Relaxed structures from a DFT study of AlMe3 adsorbed on bare RuO2(110)

They can include metastable forms and reference structures, such as a clean host or a free molecule. Learned potentials proposed many of the starting structures, and made any amorphous part.

A slab (72 O and 36 Ru atoms, net moment 3.3 μB), relaxed in rev-vdW-DF2 with the first 36 atoms held:
108
Lattice="11.316 0 0 -4.1882 10.5124 0 0 0 30.168" pbc="T T F"
O 0 0 5.028
O 8.732 1.752 5.028
O 6.148 3.503 5.028
O 3.564 5.256 5.028
O 0.981 7.008 5.028
O -1.603 8.76 5.028
O 2.38 0.729 6.264
Ru 4.365 0.876 6.264
Ru 10.023 0.876 6.264
O 6.351 1.023 6.264
O -0.203 2.481 6.264
Ru 1.782 2.628 6.264
Ru 7.439 2.628 6.264
O 3.768 2.775 6.264
O 8.528 4.234 6.264
Ru -0.802 4.38 6.264
Ru 4.856 4.38 6.264
O 1.184 4.526 6.264
O 5.944 5.985 6.264
Ru 2.273 6.132 6.264
Ru 7.93 6.132 6.264
O -1.4 6.279 6.264
O 3.361 7.737 6.264
Ru -0.312 7.884 6.264
Ru 5.346 7.884 6.264
O 7.331 8.031 6.264
O 0.777 9.489 6.264
Ru -2.895 9.636 6.264
Ru 2.762 9.636 6.264
O 4.747 9.783 6.264
O 0 0 7.499
O 8.732 1.752 7.499
O 6.148 3.503 7.499
O 3.564 5.256 7.499
O 0.981 7.008 7.499
O -1.603 8.76 7.499
O 4.366 0.875 8.158
O 1.782 2.628 8.158
O -0.802 4.38 8.158
O 7.93 6.132 8.158
O 5.346 7.884 8.158
O 2.762 9.636 8.158
Ru 5.658 0 9.373
O 1.981 0.139 9.43
O 6.752 1.613 9.431
Ru 3.074 1.752 9.373
O -0.604 1.891 9.431
O 4.168 3.365 9.43
Ru 0.49 3.504 9.373
O 8.129 3.643 9.431
O 1.584 5.117 9.431
Ru -2.094 5.256 9.373
O 5.545 5.395 9.43
O -1 6.869 9.431
Ru 6.638 7.008 9.373
O 2.96 7.147 9.431
O 7.732 8.621 9.43
Ru 4.054 8.76 9.373
O 0.376 8.899 9.432
O 5.147 10.373 9.43
Ru 0 0 9.456
Ru 8.732 1.752 9.459
Ru 6.148 3.504 9.457
Ru 3.564 5.256 9.457
Ru 0.98 7.008 9.458
Ru -1.604 8.76 9.458
O 4.366 0.875 10.601
O 1.782 2.628 10.601
O -0.802 4.379 10.601
O 7.93 6.133 10.601
O 5.346 7.884 10.601
O 2.762 9.637 10.602
O 11.313 0.001 11.389
O 8.733 1.751 11.392
O 6.151 3.501 11.389
O 3.562 5.256 11.389
O 0.978 7.009 11.392
O -1.603 8.758 11.39
Ru 4.365 0.875 12.478
Ru 1.782 2.627 12.478
Ru -0.802 4.379 12.479
Ru 7.93 6.132 12.478
Ru 5.346 7.883 12.478
Ru 2.762 9.636 12.479
O 2.396 0.752 12.627
O 6.334 0.999 12.626
O -0.186 2.504 12.629
O 3.752 2.751 12.624
O 8.544 4.257 12.627
O 1.168 4.502 12.625
O 5.96 6.008 12.625
O -1.417 6.254 12.626
O 3.376 7.76 12.626
O 7.315 8.007 12.626
O 0.793 9.512 12.628
O 4.731 9.758 12.628
Ru 10.027 0.873 12.703
Ru 7.437 2.629 12.698
Ru 4.855 4.38 12.701
Ru 2.274 6.129 12.7
Ru -0.312 7.883 12.699
Ru -2.898 9.637 12.702
O 8.731 1.75 13.784
O 6.146 3.503 13.797
O 3.564 5.253 13.799
O 0.98 7.005 13.79
O -1.606 8.759 13.789
O 7.127 10.51 13.802

A slab (72 O and 36 Ru atoms, net moment 7.7 μB), relaxed in vdW-DF2 with the first 36 atoms held:
108
Lattice="11.6063 0 0 -4.2956 10.7821 0 0 0 30.942" pbc="T T F"
O 0 0 5.157
O 8.956 1.797 5.157
O 6.306 3.593 5.157
O 3.655 5.391 5.157
O 1.006 7.188 5.157
O -1.644 8.985 5.157
O 2.441 0.748 6.425
Ru 4.477 0.898 6.425
Ru 10.28 0.898 6.425
O 6.514 1.049 6.425
O -0.208 2.545 6.425
Ru 1.828 2.695 6.425
Ru 7.63 2.695 6.425
O 3.865 2.846 6.425
O 8.747 4.342 6.425
Ru -0.822 4.493 6.425
Ru 4.981 4.493 6.425
O 1.214 4.642 6.425
O 6.097 6.139 6.425
Ru 2.331 6.29 6.425
Ru 8.134 6.29 6.425
O -1.436 6.44 6.425
O 3.447 7.936 6.425
Ru -0.32 8.086 6.425
Ru 5.483 8.086 6.425
O 7.519 8.237 6.425
O 0.797 9.732 6.425
Ru -2.969 9.883 6.425
Ru 2.833 9.883 6.425
O 4.869 10.034 6.425
O 0 0 7.691
O 8.956 1.797 7.691
O 6.306 3.593 7.691
O 3.655 5.391 7.691
O 1.006 7.188 7.691
O -1.644 8.985 7.691
O 4.478 0.898 8.368
O 1.828 2.695 8.368
O -0.822 4.493 8.368
O 8.134 6.29 8.368
O 5.483 8.087 8.368
O 2.833 9.884 8.368
Ru 5.804 0 9.62
Ru 3.154 1.797 9.62
Ru 0.503 3.594 9.62
Ru -2.147 5.391 9.619
Ru 6.809 7.188 9.62
Ru 4.158 8.985 9.62
Ru 0.001 0 9.7
O 2.034 0.146 9.673
O 6.923 1.651 9.674
Ru 8.957 1.797 9.702
O -0.616 1.943 9.673
O 4.273 3.448 9.673
Ru 6.306 3.594 9.701
O 8.339 3.74 9.674
O 1.623 5.245 9.674
Ru 3.656 5.391 9.701
O 5.689 5.537 9.673
O -1.028 7.042 9.674
Ru 1.006 7.188 9.701
O 3.039 7.334 9.673
O 7.928 8.839 9.673
Ru -1.645 8.985 9.701
O 0.388 9.131 9.674
O 5.278 10.636 9.673
O 4.479 0.899 10.887
O 1.829 2.696 10.886
O -0.821 4.493 10.886
O 8.134 6.291 10.886
O 5.484 8.087 10.886
O 2.833 9.884 10.887
O 0 0 11.679
O 8.958 1.796 11.68
O 6.305 3.595 11.68
O 3.656 5.391 11.679
O 1.006 7.188 11.68
O -1.645 8.986 11.68
Ru 4.479 0.899 12.806
Ru 1.828 2.695 12.806
Ru -0.822 4.493 12.805
Ru 8.134 6.29 12.805
Ru 5.483 8.087 12.806
Ru 2.833 9.884 12.806
O 2.459 0.773 12.972
Ru 10.284 0.898 13.038
O 6.499 1.025 12.97
O -0.19 2.57 12.971
Ru 7.632 2.696 13.031
O 3.847 2.822 12.975
O 8.764 4.366 12.967
Ru 4.98 4.494 13.039
O 1.198 4.618 12.972
O 6.114 6.165 12.971
Ru 2.332 6.289 13.038
O -1.453 6.415 12.969
O 3.464 7.961 12.973
Ru -0.32 8.087 13.032
O 7.503 8.212 12.972
O 0.813 9.758 12.969
Ru -2.971 9.885 13.038
O 4.853 10.009 12.975
O 8.96 1.796 14.149
O 6.304 3.597 14.149
O 1.008 7.187 14.149
O -1.647 8.987 14.15
O 0.001 0 14.16
O 3.656 5.391 14.16
